Relaxed structures: Cmcm InBr(010) on P-4m2 InGaAs2(100) [zincblende (110)]

6 cells of InBr(010) on 5 of InGaAs2(100), with [201] along [02-1]; the film is strained by +1.9% and −2.0% in the plane and +0.2% along its normal. The learned potential PET-MAD placed the film on the substrate, for up to three pairs of terminations. DFT then relaxed up to 6 Å on each side of the interface, with the rest of the substrate held and the rest of the film rigid, and the same atoms of each slab alone.

The interface (60 As, 48 Br, 30 Ga and 78 In atoms), relaxed in r2SCAN+rVV10:
216
Lattice="-8.2574 5.929 0 -4.1287 -11.8581 0 0 0 61.44" pbc="T T F"
As -4.133 -10.386 6.781
As -8.261 -4.457 6.781
As -4.133 -4.457 6.781
As -8.261 1.472 6.781
As -4.133 1.472 6.781
Ga -6.197 -9.287 7.549
Ga -10.325 -3.358 7.549
Ga -6.197 -3.358 7.549
Ga -2.068 -3.358 7.549
Ga -6.197 2.571 7.549
In -4.128 -11.829 9.015
In -8.256 -5.9 9.015
In -4.128 -5.9 9.015
In -8.256 0.029 9.015
In -4.128 0.029 9.015
As -6.194 -7.513 9.21
As -10.323 -1.583 9.21
As -6.194 -1.583 9.21
As -2.065 -1.583 9.21
As -6.194 4.346 9.21
As -4.127 -10.293 11.186
As -8.255 -4.364 11.186
As -4.127 -4.364 11.186
As -8.255 1.565 11.186
As -4.127 1.565 11.186
Ga -6.191 -8.914 11.252
Ga -10.32 -2.985 11.252
Ga -6.191 -2.985 11.252
Ga -2.063 -2.985 11.252
Ga -6.191 2.944 11.252
As -6.193 -7.531 13.287
In -8.257 -5.929 13.287
In -4.129 -5.929 13.287
As -10.322 -1.602 13.287
As -6.193 -1.602 13.287
As -2.064 -1.602 13.287
In -8.257 0 13.287
In -4.129 0 13.287
In 0 0 13.287
As -6.193 4.327 13.287
As -4.129 -10.256 15.352
Ga -6.193 -8.893 15.352
As -8.257 -4.327 15.352
As -4.129 -4.327 15.352
Ga -10.322 -2.964 15.352
Ga -6.193 -2.965 15.352
Ga -2.064 -2.965 15.352
As -8.257 1.602 15.352
As -4.129 1.602 15.352
Ga -6.193 2.965 15.352
As -6.193 -7.531 17.416
In -8.257 -5.929 17.416
In -4.129 -5.929 17.416
As -10.322 -1.602 17.416
As -6.193 -1.602 17.416
As -2.064 -1.602 17.416
In -8.257 0 17.416
In -4.129 0 17.416
In 0 0 17.416
As -6.193 4.327 17.416
As -4.129 -10.256 19.48
Ga -6.193 -8.893 19.48
As -8.257 -4.327 19.48
As -4.129 -4.327 19.48
Ga -10.322 -2.964 19.48
Ga -6.193 -2.965 19.48
Ga -2.064 -2.965 19.48
As -8.257 1.602 19.48
As -4.129 1.602 19.48
Ga -6.193 2.965 19.48
As -6.193 -7.531 21.545
In -8.257 -5.929 21.545
In -4.129 -5.929 21.545
As -10.322 -1.602 21.545
As -6.193 -1.602 21.545
As -2.064 -1.602 21.545
In -8.257 0 21.545
In -4.129 0 21.545
In 0 0 21.545
As -6.193 4.327 21.545
As -4.129 -10.256 23.609
Ga -6.193 -8.893 23.609
As -8.257 -4.327 23.609
As -4.129 -4.327 23.609
Ga -10.322 -2.964 23.609
Ga -6.193 -2.965 23.609
Ga -2.064 -2.965 23.609
As -8.257 1.602 23.609
As -4.129 1.602 23.609
Ga -6.193 2.965 23.609
As -10.332 -1.597 25.641
As -2.066 -1.575 25.646
As -6.218 4.372 25.621
In -4.15 -11.784 25.744
As -6.193 -7.548 25.676
In -8.25 -5.948 25.658
In -4.146 -5.931 25.686
As -6.171 -1.621 25.679
In -8.245 -0.026 25.667
In -4.128 0.03 25.701
As -8.273 -4.387 27.74
Ga -6.198 -3.056 27.698
Ga -10.248 -2.912 27.71
Ga -2.122 -2.942 27.684
As -8.277 1.649 27.676
Ga -6.226 3.025 27.66
Ga -6.208 -8.765 27.835
As -4.123 -4.402 27.805
As -4.132 1.678 27.781
As -4.134 -10.168 27.876
In -4.103 -0.263 29.499
In -0.154 -0.297 29.579
In -8.15 0.044 29.731
As -6.237 -1.718 29.754
As -10.198 -1.58 29.77
As -6.216 4.24 29.776
In -4.105 -6.023 29.915
In -8.318 -5.894 29.927
As -2.152 -1.895 29.871
As -6.251 -7.524 29.968
In -9.278 -3.556 31.394
In -7.148 2.226 31.476
In -5.349 -2.265 32.342
Br -4.542 0.497 32.333
In -3.797 -4.689 32.429
In -0.325 -0.112 32.648
In -6.495 -8.709 32.665
Br -3.257 -9.158 33.019
Br -8.009 -1.725 33.113
Br -6.505 -5.715 33.235
Br -1.433 -3.015 33.163
Br -6.138 4.231 33.294
Br -3.082 -5.839 34.836
Br -0.87 -0.033 35.371
Br -5.207 -2.371 35.625
Br -7.102 1.369 35.581
Br -9.24 -4.515 35.742
Br -7.329 -8.365 35.874
In -3.728 -9.174 36.031
In -6.215 -5.412 36.138
In -1.779 -3.386 36.075
In -8.046 -1.505 36.171
In -4.211 0.591 36.222
In -10.197 -7.43 36.266
In -6.109 -10.276 38.741
In -8.174 -6.323 38.741
In -4.045 -4.347 38.741
In -10.238 -2.37 38.741
In -6.109 -0.394 38.741
In -8.174 3.559 38.741
Br -5.077 -7.311 39.336
Br -11.27 -5.335 39.336
Br -7.142 -3.359 39.336
Br -3.013 -1.382 39.336
Br -9.206 0.594 39.336
Br -5.077 2.571 39.336
Br -6.109 -10.276 41.731
Br -8.174 -6.323 41.731
Br -4.045 -4.347 41.731
Br -10.238 -2.37 41.731
Br -6.109 -0.394 41.731
Br -8.174 3.559 41.731
In -5.077 -7.311 42.326
In -11.27 -5.335 42.326
In -7.142 -3.359 42.326
In -3.013 -1.382 42.326
In -9.206 0.594 42.326
In -5.077 2.571 42.326
In -7.142 -8.299 44.859
In -3.013 -6.323 44.859
In -9.206 -4.347 44.859
In -5.077 -2.37 44.859
In -0.949 -0.394 44.859
In -7.142 1.582 44.859
Br -4.045 -9.287 45.454
Br -10.238 -7.311 45.454
Br -6.109 -5.335 45.454
Br -1.981 -3.358 45.454
Br -8.174 -1.382 45.454
Br -4.045 0.594 45.454
Br -7.142 -8.299 47.849
Br -3.013 -6.323 47.849
Br -9.206 -4.347 47.849
Br -5.077 -2.37 47.849
Br -0.949 -0.394 47.849
Br -7.142 1.582 47.849
In -4.045 -9.287 48.444
In -10.238 -7.311 48.444
In -6.109 -5.335 48.444
In -1.981 -3.358 48.444
In -8.174 -1.382 48.444
In -4.045 0.594 48.444
In -6.114 -10.274 51.018
In -8.179 -6.322 51.018
In -4.05 -4.345 51.018
In -10.243 -2.369 51.018
In -6.114 -0.393 51.018
In -8.179 3.56 51.018
Br -5.064 -7.303 51.615
Br -11.257 -5.327 51.615
Br -7.129 -3.35 51.615
Br -3 -1.374 51.615
Br -9.193 0.603 51.615
Br -5.064 2.579 51.615
Br -6.098 -10.278 54.008
Br -8.162 -6.326 54.008
Br -4.034 -4.349 54.008
Br -10.227 -2.373 54.008
Br -6.098 -0.396 54.008
Br -8.162 3.556 54.008
In -5.066 -7.319 54.621
In -11.259 -5.343 54.621
In -7.131 -3.366 54.621
In -3.002 -1.39 54.621
In -9.195 0.586 54.621
In -5.066 2.563 54.621

The strained slab of Cmcm InBr(010) alone (48 Br and 48 In atoms), relaxed in r2SCAN+rVV10:
96
Lattice="-8.2574 5.929 0 -4.1287 -11.8581 0 0 0 35.84" pbc="T T F"
In -7.139 -8.343 6.899
In -3.009 -6.368 6.897
In -9.201 -4.391 6.896
In -5.073 -2.413 6.896
In -0.943 -0.436 6.897
In -7.138 1.541 6.898
Br -4.038 -9.321 7.51
Br -10.229 -7.341 7.511
Br -6.101 -5.361 7.51
Br -1.974 -3.393 7.508
Br -8.165 -1.41 7.509
Br -4.035 0.564 7.511
Br -7.137 -8.328 9.898
Br -3.012 -6.354 9.896
Br -9.202 -4.377 9.895
Br -5.073 -2.4 9.896
Br -0.944 -0.426 9.897
Br -7.137 1.553 9.899
In -4.052 -9.321 10.496
In -10.243 -7.344 10.495
In -6.115 -5.369 10.496
In -1.987 -3.391 10.494
In -8.182 -1.416 10.496
In -4.052 0.563 10.496
In -6.112 -10.308 13.064
In -8.177 -6.356 13.064
In -4.048 -4.379 13.064
In -10.241 -2.403 13.064
In -6.112 -0.427 13.064
In -8.177 3.526 13.064
Br -5.08 -7.344 13.659
Br -11.273 -5.367 13.659
Br -7.145 -3.391 13.659
Br -3.016 -1.415 13.659
Br -9.209 0.562 13.659
Br -5.08 2.538 13.659
Br -6.112 -10.308 16.054
Br -8.177 -6.356 16.054
Br -4.048 -4.379 16.054
Br -10.241 -2.403 16.054
Br -6.112 -0.427 16.054
Br -8.177 3.526 16.054
In -5.08 -7.344 16.649
In -11.273 -5.367 16.649
In -7.145 -3.391 16.649
In -3.016 -1.415 16.649
In -9.209 0.562 16.649
In -5.08 2.538 16.649
In -7.145 -8.332 19.182
In -3.016 -6.356 19.182
In -9.209 -4.379 19.182
In -5.08 -2.403 19.182
In -0.951 -0.427 19.182
In -7.145 1.55 19.182
Br -4.048 -9.32 19.777
Br -10.241 -7.344 19.777
Br -6.112 -5.367 19.777
Br -1.984 -3.391 19.777
Br -8.177 -1.415 19.777
Br -4.048 0.562 19.777
Br -7.145 -8.332 22.172
Br -3.016 -6.356 22.172
Br -9.209 -4.379 22.172
Br -5.08 -2.403 22.172
Br -0.951 -0.427 22.172
Br -7.145 1.55 22.172
In -4.048 -9.32 22.767
In -10.241 -7.344 22.767
In -6.112 -5.367 22.767
In -1.984 -3.391 22.767
In -8.177 -1.415 22.767
In -4.048 0.562 22.767
In -6.117 -10.307 25.341
In -8.182 -6.354 25.341
In -4.053 -4.378 25.341
In -10.246 -2.401 25.341
In -6.117 -0.425 25.341
In -8.182 3.528 25.341
Br -5.067 -7.335 25.938
Br -11.26 -5.359 25.938
Br -7.131 -3.383 25.938
Br -3.003 -1.406 25.938
Br -9.196 0.57 25.938
Br -5.067 2.546 25.938
Br -6.101 -10.311 28.331
Br -8.165 -6.358 28.331
Br -4.036 -4.382 28.331
Br -10.229 -2.405 28.331
Br -6.101 -0.429 28.331
Br -8.165 3.524 28.331
In -5.069 -7.351 28.945
In -11.262 -5.375 28.945
In -7.134 -3.399 28.945
In -3.005 -1.422 28.945
In -9.198 0.554 28.945
In -5.069 2.53 28.945

The interface (60 As, 48 Br, 30 Ga and 78 In atoms), relaxed in r2SCAN+rVV10:
216
Lattice="-8.2574 5.929 0 -4.1287 -11.8581 0 0 0 61.44" pbc="T T F"
As -6.199 -7.756 6.687
As -10.328 -1.828 6.687
As -6.199 -1.828 6.687
As -2.07 -1.828 6.687
As -6.199 4.101 6.687
In -8.263 -6.349 7.325
In -4.135 -6.349 7.325
In -8.263 -0.42 7.325
In -4.135 -0.42 7.325
In -8.263 5.509 7.325
As -4.128 -10.253 8.934
Ga -6.192 -8.88 8.887
As -8.257 -4.324 8.934
As -4.128 -4.324 8.934
Ga -10.32 -2.951 8.887
Ga -6.192 -2.951 8.887
Ga -2.063 -2.951 8.887
As -8.257 1.605 8.934
As -4.128 1.605 8.934
Ga -6.192 2.978 8.887
As -6.192 -7.551 11.003
In -8.256 -5.935 11.026
In -4.128 -5.935 11.026
As -10.321 -1.622 11.003
As -6.192 -1.622 11.003
As -2.064 -1.622 11.003
In -8.256 -0.006 11.026
In -4.128 -0.006 11.026
As -6.192 4.307 11.003
In -8.256 5.923 11.026
As -4.129 -10.256 13.075
Ga -6.193 -8.893 13.075
As -8.257 -4.327 13.075
As -4.129 -4.327 13.075
Ga -10.322 -2.964 13.075
Ga -6.193 -2.965 13.075
Ga -2.064 -2.965 13.075
As -8.257 1.602 13.075
As -4.129 1.602 13.075
Ga -6.193 2.965 13.075
As -6.193 -7.531 15.139
In -8.257 -5.929 15.139
In -4.129 -5.929 15.139
As -10.322 -1.602 15.139
As -6.193 -1.602 15.139
As -2.064 -1.602 15.139
In -8.257 0 15.139
In -4.129 0 15.139
In 0 0 15.139
As -6.193 4.327 15.139
As -4.129 -10.256 17.204
Ga -6.193 -8.893 17.204
As -8.257 -4.327 17.204
As -4.129 -4.327 17.204
Ga -10.322 -2.964 17.204
Ga -6.193 -2.965 17.204
Ga -2.064 -2.965 17.204
As -8.257 1.602 17.204
As -4.129 1.602 17.204
Ga -6.193 2.965 17.204
As -6.193 -7.531 19.268
In -8.257 -5.929 19.268
In -4.129 -5.929 19.268
As -10.322 -1.602 19.268
As -6.193 -1.602 19.268
As -2.064 -1.602 19.268
In -8.257 0 19.268
In -4.129 0 19.268
In 0 0 19.268
As -6.193 4.327 19.268
As -4.129 -10.256 21.332
Ga -6.193 -8.893 21.332
As -8.257 -4.327 21.332
As -4.129 -4.327 21.332
Ga -10.322 -2.964 21.332
Ga -6.193 -2.965 21.332
Ga -2.064 -2.965 21.332
As -8.257 1.602 21.332
As -4.129 1.602 21.332
Ga -6.193 2.965 21.332
As -6.193 -7.531 23.397
In -8.257 -5.929 23.397
In -4.129 -5.929 23.397
As -10.322 -1.602 23.397
As -6.193 -1.602 23.397
As -2.064 -1.602 23.397
In -8.257 0 23.397
In -4.129 0 23.397
In 0 0 23.397
As -6.193 4.327 23.397
Ga -6.189 -8.915 25.426
Ga -6.185 -2.987 25.429
Ga -2.061 -2.992 25.42
Ga -6.193 2.946 25.43
As -4.12 -10.281 25.5
As -4.122 -4.367 25.501
As -8.255 -4.348 25.496
Ga -10.318 -2.967 25.463
As -8.255 1.561 25.51
As -4.127 1.569 25.504
As -6.189 -7.498 27.458
As -6.186 -1.585 27.478
As -2.05 -1.572 27.451
As -6.182 4.367 27.465
In -8.247 -5.881 27.647
In -4.098 -5.926 27.646
As -10.309 -1.628 27.567
In -4.123 -11.817 27.655
In -8.261 0.005 27.665
In -4.122 0.022 27.66
Ga -6.198 -9.275 29.106
Ga -2.033 -3.346 29.102
Ga -6.18 2.577 29.105
Ga -6.189 -3.34 29.159
Ga -10.324 -3.326 29.366
As -4.188 -10.421 29.902
As -8.214 -4.507 29.904
As -4.096 -4.437 29.85
As -8.23 1.482 29.886
As -4.125 1.478 29.888
In -10.408 -2.777 32.535
In -6.325 -0.84 32.49
In -8.307 -6.806 32.58
In -2.088 0.925 32.612
In -8.418 3.136 32.783
In -4.331 -4.924 32.957
Br -5.156 -8.035 33.105
Br -11.197 -5.675 33.231
Br -3.371 -1.955 33.221
Br -7.455 -3.887 33.34
Br -9.421 0.203 33.281
Br -5.458 2.008 33.274
Br -10.419 -2.779 35.458
Br -6.359 -0.933 35.516
Br -8.306 -6.893 35.626
Br -2.16 1.026 35.647
Br -8.38 3.13 35.748
Br -4.279 -4.878 35.976
In -5.279 -7.898 36.211
In -11.401 -5.797 36.217
In -3.274 -1.857 36.244
In -5.28 2.023 36.227
In -7.372 -3.859 36.276
In -9.373 0.083 36.261
In -7.34 -8.808 38.791
In -3.211 -6.831 38.791
In -9.404 -4.855 38.791
In -5.276 -2.879 38.791
In -1.147 -0.902 38.791
In -7.34 1.074 38.791
Br -4.244 -9.796 39.386
Br -6.308 -5.843 39.386
Br -2.179 -3.867 39.386
Br -8.372 -1.891 39.386
Br -4.244 0.086 39.386
Br -6.308 4.038 39.386
Br -7.34 -8.808 41.782
Br -3.211 -6.831 41.782
Br -9.404 -4.855 41.782
Br -5.276 -2.879 41.782
Br -1.147 -0.902 41.782
Br -7.34 1.074 41.782
In -4.244 -9.796 42.376
In -6.308 -5.843 42.376
In -2.179 -3.867 42.376
In -8.372 -1.891 42.376
In -4.244 0.086 42.376
In -6.308 4.038 42.376
In -8.372 -6.831 44.91
In -4.244 -4.855 44.91
In -10.437 -2.879 44.91
In -6.308 -0.902 44.91
In -2.179 1.074 44.91
In -8.372 3.05 44.91
Br -5.276 -7.819 45.504
Br -11.469 -5.843 45.504
Br -7.34 -3.867 45.504
Br -3.211 -1.89 45.504
Br -9.404 0.086 45.504
Br -5.276 2.062 45.504
Br -8.372 -6.831 47.9
Br -4.244 -4.855 47.9
Br -10.437 -2.879 47.9
Br -6.308 -0.902 47.9
Br -2.179 1.074 47.9
Br -8.372 3.05 47.9
In -5.276 -7.819 48.495
In -11.469 -5.843 48.495
In -7.34 -3.867 48.495
In -3.211 -1.89 48.495
In -9.404 0.086 48.495
In -5.276 2.062 48.495
In -7.345 -8.806 51.069
In -3.216 -6.83 51.069
In -9.409 -4.854 51.069
In -5.281 -2.877 51.069
In -1.152 -0.901 51.069
In -7.345 1.075 51.069
Br -4.231 -9.788 51.665
Br -6.295 -5.835 51.665
Br -2.166 -3.859 51.665
Br -8.359 -1.882 51.665
Br -4.231 0.094 51.665
Br -6.295 4.047 51.665
Br -7.329 -8.81 54.059
Br -3.2 -6.834 54.059
Br -9.393 -4.858 54.059
Br -5.264 -2.881 54.059
Br -1.135 -0.905 54.059
Br -7.329 1.072 54.059
In -4.233 -9.804 54.672
In -6.297 -5.851 54.672
In -2.168 -3.875 54.672
In -8.361 -1.898 54.672
In -4.233 0.078 54.672
In -6.297 4.031 54.672
